Relaxed point defects in Zr2Si (I4/mcm)

Each is one defect in a periodic cell, named by the atoms that it adds and removes. Nearby atoms may have rearranged, and its site needn't be the most stable one. Unless it was free, the lattice is the bulk crystal's, which may come from another functional.

One interstitial He atom (HeSi16Zr32), relaxed in r2SCAN with the lattice free:
49
Lattice="0 0 -10.6353 -6.6328 6.6328 -5.3176 6.6326 6.6327 5.3176" pbc="T T T"
Si -6.618 6.627 -14.613
Zr -4.353 5.58 -13.298
Si -6.621 6.627 -11.971
Zr -1.05 2.257 -10.632
Zr -2.273 5.58 -10.644
Zr -4.353 7.674 -10.644
Zr -1.043 8.904 -10.638
Si -3.313 3.322 -9.295
Si -6.618 6.627 -9.33
Si -0.007 6.628 -9.33
Si -3.313 9.933 -9.295
Zr 2.198 5.506 -8.057
Zr 1.05 2.271 -7.987
Zr -1.036 4.357 -7.987
Zr -4.36 5.587 -7.98
Zr -2.266 7.667 -7.981
Zr 1.057 8.89 -7.992
Zr -1.034 10.981 -7.958
Si -3.313 3.319 -6.654
Si 3.32 3.326 -6.654
Si 0.019 6.627 -6.653
He 3.32 6.628 -6.651
Si -3.313 9.935 -6.654
Si 3.32 9.928 -6.654
Zr -1.034 2.274 -5.348
Zr 1.057 4.365 -5.315
Zr 4.441 5.505 -5.251
Zr -2.266 5.587 -5.327
Zr -4.36 7.667 -5.327
Zr 2.198 7.749 -5.25
Zr -1.036 8.897 -5.321
Zr 1.049 10.983 -5.32
Si -3.313 3.322 -4.012
Si -0.007 6.627 -3.977
Si -3.313 9.933 -4.012
Zr 1.043 2.265 -2.669
Zr -1.042 4.35 -2.669
Zr 2.275 5.583 -2.667
Zr -2.273 7.674 -2.663
Zr 4.364 7.671 -2.667
Zr -1.051 10.998 -2.675
Zr 1.04 8.906 -2.641
Si -0.005 6.627 -1.336
Zr 1.041 4.348 -0.031
Zr 4.364 5.583 -0.005
Zr 2.276 7.671 -0.005
Zr 1.043 10.989 -0.003
Zr 4.441 7.748 2.579
Si 6.621 6.627 3.982

One interstitial P atom (PSi24Zr48), relaxed in r2SCAN with the lattice free:
73
Lattice="-6.6608 6.6214 -0.0449 6.6608 6.6214 0.0449 6.5531 0 -16.019" pbc="T T T"
Zr 5.508 2.259 -16.016
Zr 7.611 4.332 -16.002
Zr 10.943 5.564 -15.969
Zr 2.189 7.645 -16.023
Zr 5.507 8.859 -16.012
Zr 7.616 10.959 -16.003
Si 3.219 3.289 -14.714
Si -0.109 6.615 -14.729
Si 6.552 6.593 -14.684
Si 3.223 9.91 -14.698
Zr 7.596 2.258 -13.351
Zr 5.492 4.332 -13.365
Zr 2.161 5.564 -13.398
Zr 4.269 7.637 -13.364
Zr 7.596 8.859 -13.356
Zr 5.487 10.959 -13.365
Zr 8.824 5.554 -13.333
Zr 10.914 7.645 -13.344
Si 3.204 3.284 -12.07
Si -0.153 6.624 -12.098
Si 3.219 9.912 -12.052
Si 6.55 6.595 -12.029
Zr 0.861 4.302 -10.843
Zr 2.143 7.667 -10.753
Zr 5.475 2.287 -10.729
Zr 7.603 4.336 -10.655
Zr 4.266 5.564 -10.743
Zr 8.817 7.636 -10.68
Zr 5.478 8.847 -10.709
Zr 4.232 12.179 -10.715
Si -0.239 6.684 -9.508
Si 3.22 3.265 -9.44
Si 3.23 9.895 -9.365
Si 6.556 6.599 -9.33
Zr 1.846 5.455 -8.479
Zr 0.952 8.867 -8.056
Zr 4.282 1.057 -8.01
Zr 5.459 4.402 -7.961
Zr 8.852 5.547 -7.982
Zr 4.311 7.649 -8.014
Zr 7.621 8.864 -7.994
Zr 5.487 10.966 -8.025
Si 3.275 3.242 -6.674
P 3.275 5.675 -6.674
Si -0.1 6.616 -6.725
Si 3.275 9.883 -6.674
Si 6.65 6.616 -6.623
Zr 1.092 4.402 -5.387
Zr -2.302 5.547 -5.366
Zr -1.071 8.864 -5.354
Zr 2.269 1.057 -5.339
Zr 2.24 7.649 -5.334
Zr 5.598 8.867 -5.292
Zr 1.064 10.966 -5.323
Zr 4.704 5.455 -4.869
Si -0.005 6.599 -4.018
Si 3.321 9.895 -3.983
Si 3.331 3.265 -3.909
Si 6.789 6.684 -3.84
Zr -1.053 4.336 -2.693
Zr -4.343 5.558 -2.678
Zr -2.267 7.636 -2.668
Zr 1.076 2.287 -2.619
Zr 2.284 5.564 -2.606
Zr 4.408 7.667 -2.596
Zr 1.072 8.847 -2.639
Zr -0.971 10.924 -2.55
Si 3.347 3.284 -1.278
Si 0.001 6.595 -1.32
Si 6.704 6.624 -1.251
Si 3.332 9.912 -1.296
Zr -2.273 5.554 -0.016
Zr 2.281 7.637 0.016

One interstitial C atom (CSi24Zr48), relaxed in r2SCAN with the lattice free:
73
Lattice="-6.6452 6.6452 0 6.6452 6.6452 0 0 -6.6452 -15.9286" pbc="T T T"
Si -0.031 0.016 -14.611
C 3.33 0.016 -14.611
Si -3.315 3.3 -14.611
Si 3.33 3.377 -14.611
Si 0.046 6.661 -14.611
Zr 1.06 -4.359 -13.279
Zr -1.045 -2.254 -13.279
Zr -4.361 -1.03 -13.278
Zr -2.269 1.062 -13.278
Zr 1.07 2.276 -13.27
Zr -1.055 4.401 -13.27
Zr 2.216 -1.098 -13.197
Zr 4.444 1.13 -13.197
Si -0.009 0.022 -11.93
Si -3.309 3.322 -11.93
Si 3.324 3.355 -11.93
Si 0.024 6.655 -11.93
Zr 1.048 -2.266 -10.6
Zr -2.273 -1.026 -10.615
Zr -4.357 1.058 -10.615
Zr 2.28 1.066 -10.613
Zr -1.036 2.295 -10.632
Zr 5.612 2.298 -10.6
Zr 1.05 4.382 -10.632
Zr -2.265 5.611 -10.613
Si 0.001 0.018 -9.29
Si -3.313 3.332 -9.29
Si 3.328 3.345 -9.29
Si 0.014 6.659 -9.29
Zr -1.042 -2.257 -7.964
Zr 2.283 -1.031 -7.966
Zr -2.268 1.063 -7.966
Zr 4.377 1.063 -7.966
Zr -5.588 2.289 -7.964
Zr 1.053 2.293 -7.967
Zr -1.038 4.384 -7.967
Zr 2.283 5.614 -7.966
Si 0.007 0.02 -6.646
Si -3.311 3.338 -6.646
Si 3.326 3.338 -6.646
Si 0.007 6.657 -6.646
Zr 2.283 1.063 -5.327
Zr -1.038 2.293 -5.325
Zr -5.588 4.388 -5.328
Zr 1.053 4.384 -5.325
Zr -2.268 5.614 -5.327
Zr 4.377 5.614 -5.326
Zr 2.283 7.708 -5.326
Zr -1.042 8.934 -5.328
Si 0.014 0.018 -4.003
Si -3.313 3.345 -4.003
Si 3.328 3.332 -4.003
Si 0.001 6.659 -4.003
Zr 1.05 2.295 -2.661
Zr -1.036 4.382 -2.661
Zr -4.357 5.619 -2.678
Zr 2.28 5.611 -2.679
Zr -2.273 7.703 -2.678
Zr 4.38 7.712 -2.679
Zr 1.048 8.943 -2.693
Zr -1.033 11.024 -2.693
Si 0.024 0.022 -1.362
Si 3.324 3.322 -1.362
Si -3.309 3.355 -1.362
Si -0.009 6.655 -1.362
Zr 4.444 5.547 -0.095
Zr 2.216 7.775 -0.095
Zr -1.055 2.276 -0.023
Zr 1.07 4.401 -0.023
Zr -2.269 5.615 -0.014
Zr -4.361 7.707 -0.014
Zr -1.045 8.931 -0.013
Zr 1.06 11.036 -0.013

One interstitial N atom (NSi24Zr48), relaxed in r2SCAN with the lattice free:
73
Lattice="-6.6501 6.6501 0 6.6501 6.6501 0 0 -6.6501 -15.8967" pbc="T T T"
Zr -1.025 -4.367 -15.878
Zr 1.04 -2.302 -15.878
Zr 4.426 -1.103 -15.856
Zr 2.239 1.084 -15.856
Si -0.007 -0.012 -14.565
Si -3.321 3.301 -14.565
Si 3.335 3.33 -14.565
Si 0.022 6.644 -14.565
Zr 1.054 -4.381 -13.256
Zr -1.039 -2.288 -13.256
Zr 2.282 -1.06 -13.266
Zr 4.383 1.041 -13.266
Zr -4.361 -1.053 -13.246
Zr -2.274 1.034 -13.246
Zr 1.05 2.273 -13.238
Zr -1.035 4.358 -13.238
Si 0.003 -0.011 -11.923
Si -3.319 3.311 -11.923
Si 3.334 3.32 -11.923
Si 0.012 6.642 -11.923
Zr 1.054 -2.288 -10.602
Zr -2.27 -1.057 -10.598
Zr -4.365 1.038 -10.598
Zr 2.284 1.039 -10.6
Zr -1.043 2.265 -10.599
Zr 5.611 2.269 -10.602
Zr 1.058 4.366 -10.599
Zr -2.269 5.592 -10.6
Si 0.007 -0.013 -9.282
Si -3.321 3.316 -9.282
Si 3.336 3.316 -9.282
Si 0.007 6.644 -9.282
Zr -1.039 -2.288 -7.963
Zr -2.269 1.039 -7.965
Zr -5.596 2.269 -7.963
Zr 1.058 2.265 -7.966
Zr -1.043 4.366 -7.966
Zr -4.365 5.593 -7.966
Zr 2.284 5.592 -7.965
Zr -2.27 7.688 -7.966
Si 0.012 -0.011 -6.641
Si -3.319 3.32 -6.641
Si 3.334 3.311 -6.641
Si 0.003 6.642 -6.641
Zr 2.289 1.034 -5.318
Zr -1.035 2.273 -5.326
Zr -5.596 4.363 -5.308
Zr 1.05 4.358 -5.326
Zr -2.274 5.597 -5.318
Zr 4.383 5.59 -5.299
Zr 2.282 7.691 -5.299
Zr -1.039 8.919 -5.308
Si 0.022 -0.012 -3.999
Si -3.321 3.33 -4
Si 3.335 3.301 -4
Si -0.007 6.644 -4
Zr 1.062 2.261 -2.666
Zr -1.047 4.37 -2.666
Zr 2.239 5.547 -2.708
Zr -4.365 5.593 -2.664
Zr -2.27 7.688 -2.664
Zr 4.426 7.735 -2.708
Zr 1.04 8.933 -2.687
Zr -1.025 10.998 -2.687
Si 0.043 -0.009 -1.334
Si 3.332 3.28 -1.334
Si -3.318 3.351 -1.334
Si -0.028 6.641 -1.334
N 3.332 6.641 -1.334
Zr -2.27 5.593 -0.004
Zr -4.365 7.688 -0.004
Zr -1.047 8.911 -0.002
Zr 1.062 11.02 -0.002

One interstitial B atom (BSi24Zr48), relaxed in r2SCAN with the lattice free:
73
Lattice="-6.6419 6.6414 -0.001 6.6419 6.6414 0.001 6.6395 0 -15.9628" pbc="T T T"
Zr 11.117 5.487 -15.829
Zr 8.816 7.786 -15.843
Si 3.33 3.337 -14.602
Si 0.024 6.648 -14.601
Si 6.622 6.629 -14.603
Si 3.311 9.935 -14.602
Zr 7.686 2.274 -13.304
Zr 5.6 4.359 -13.307
Zr 2.282 5.598 -13.29
Zr 8.913 5.586 -13.272
Zr 4.363 7.678 -13.29
Zr 11.016 7.689 -13.275
Zr 7.681 8.921 -13.263
Zr 5.605 10.996 -13.265
Si 3.324 3.324 -11.962
Si 0.01 6.639 -11.962
Si 6.635 6.635 -11.961
Si 3.32 9.949 -11.961
Zr 5.598 2.272 -10.639
Zr 1.051 4.366 -10.636
Zr 7.688 4.361 -10.64
Zr 4.369 5.591 -10.64
Zr 2.276 7.683 -10.638
Zr 8.917 7.684 -10.641
Zr 5.593 8.908 -10.637
Zr 4.369 12.232 -10.64
Si 3.326 3.316 -9.317
Si 0.001 6.641 -9.317
Si 6.643 6.633 -9.316
Si 3.318 9.958 -9.317
Zr 4.368 1.042 -7.996
Zr 5.598 4.361 -7.993
Zr 2.275 5.59 -7.994
Zr 8.917 5.591 -7.993
Zr 4.369 7.684 -7.992
Zr 1.046 8.913 -7.995
Zr 7.692 8.908 -7.996
Zr 5.592 11.008 -7.997
Si 3.324 3.308 -6.673
Si -0.008 6.639 -6.673
Si 6.651 6.635 -6.672
Si 3.32 9.966 -6.672
Zr 1.038 4.355 -5.369
Zr 4.373 5.586 -5.361
Zr 2.269 7.689 -5.357
Zr 5.605 8.921 -5.37
Zr 2.281 1.037 -5.344
Zr -2.281 5.598 -5.344
Zr -1.042 8.916 -5.33
Zr 1.044 11.001 -5.327
Si 3.333 3.294 -4.032
Si -0.022 6.648 -4.034
Si 6.664 6.629 -4.03
Si 3.314 9.979 -4.032
Zr 2.169 5.487 -2.803
Zr 4.47 7.786 -2.79
Zr 1.055 2.264 -2.666
Zr -1.051 4.37 -2.669
Zr -4.368 5.59 -2.669
Zr -2.273 7.684 -2.669
Zr 1.083 8.877 -2.671
Zr -1.084 11.044 -2.665
Si 3.323 3.289 -1.335
Si -0.024 6.638 -1.339
B 3.323 6.617 -1.335
Si 6.67 6.638 -1.332
Si 3.323 9.982 -1.335
Zr -1.079 2.235 -0.001
Zr 1.088 4.403 -0.006
Zr -2.27 5.59 -0.004
Zr -4.364 7.684 -0.003
Zr -1.051 8.905 -0.005
Zr 1.056 11.011 -0.002

One interstitial Cl atom (ClSi24Zr48), relaxed in r2SCAN with the lattice free:
73
Lattice="-6.6555 6.6555 0 6.6903 6.6903 0 -0.0174 -6.6729 -15.9084" pbc="T T T"
Zr -1.043 -4.382 -15.881
Zr 1.056 -2.283 -15.882
Zr -2.271 -1.057 -15.873
Zr 4.404 -1.041 -15.89
Zr -4.373 1.045 -15.873
Zr 2.299 1.064 -15.89
Zr -1.032 2.284 -15.877
Zr 1.072 4.387 -15.887
Si 0.016 0.002 -14.558
Si -3.314 3.332 -14.558
Si 3.358 3.348 -14.565
Si 0.032 6.674 -14.565
Zr 4.401 1.061 -13.255
Zr 1.054 -4.385 -13.241
Zr -1.045 -2.285 -13.242
Zr -4.372 -1.056 -13.244
Zr 2.301 -1.039 -13.244
Zr -2.272 1.044 -13.233
Zr 1.072 2.288 -13.247
Zr -1.028 4.388 -13.247
Si 0.015 0.001 -11.923
Si -3.315 3.331 -11.923
Si 3.359 3.349 -11.93
Si 0.033 6.675 -11.93
Zr 1.054 -2.285 -10.601
Zr -2.269 -1.058 -10.598
Zr -4.374 1.047 -10.598
Zr 2.3 1.062 -10.615
Zr -1.025 2.29 -10.607
Zr 5.641 2.301 -10.611
Zr 1.074 4.39 -10.606
Zr -2.253 5.616 -10.615
Si 0.018 0.01 -9.295
Si -3.306 3.334 -9.295
Si 3.358 3.343 -9.292
Si 0.027 6.674 -9.292
Zr -1.059 -2.273 -7.97
Zr 2.309 -1.03 -7.989
Zr 4.388 1.049 -7.981
Zr -5.589 2.257 -7.97
Zr 1.079 2.286 -7.973
Zr -1.03 4.395 -7.973
Zr 2.303 5.619 -7.979
Zr -2.233 1.083 -7.894
Si 0.111 -0.018 -6.657
Si 3.336 3.288 -6.707
Si -3.334 3.427 -6.657
Si -0.028 6.652 -6.707
Cl -2.425 0.891 -5.29
Zr 2.313 1.059 -5.29
Zr -0.758 2.558 -5.29
Zr -5.607 4.365 -5.29
Zr 1.181 4.497 -5.29
Zr 4.519 5.264 -5.29
Zr -2.257 5.629 -5.29
Zr 1.948 7.835 -5.29
Zr -1.06 8.912 -5.29
Si 0.111 -0.018 -3.923
Si 3.336 3.288 -3.873
Si -3.334 3.427 -3.923
Si -0.028 6.652 -3.873
Zr 4.457 7.773 -2.685
Zr 1.079 2.286 -2.606
Zr -1.03 4.395 -2.606
Zr -4.346 5.625 -2.591
Zr 2.303 5.619 -2.601
Zr -2.267 7.704 -2.598
Zr 1.102 8.947 -2.61
Zr -1.024 11.073 -2.61
Si 0.018 0.01 -1.285
Si -3.306 3.334 -1.285
Si 3.358 3.343 -1.288
Si 0.027 6.674 -1.288
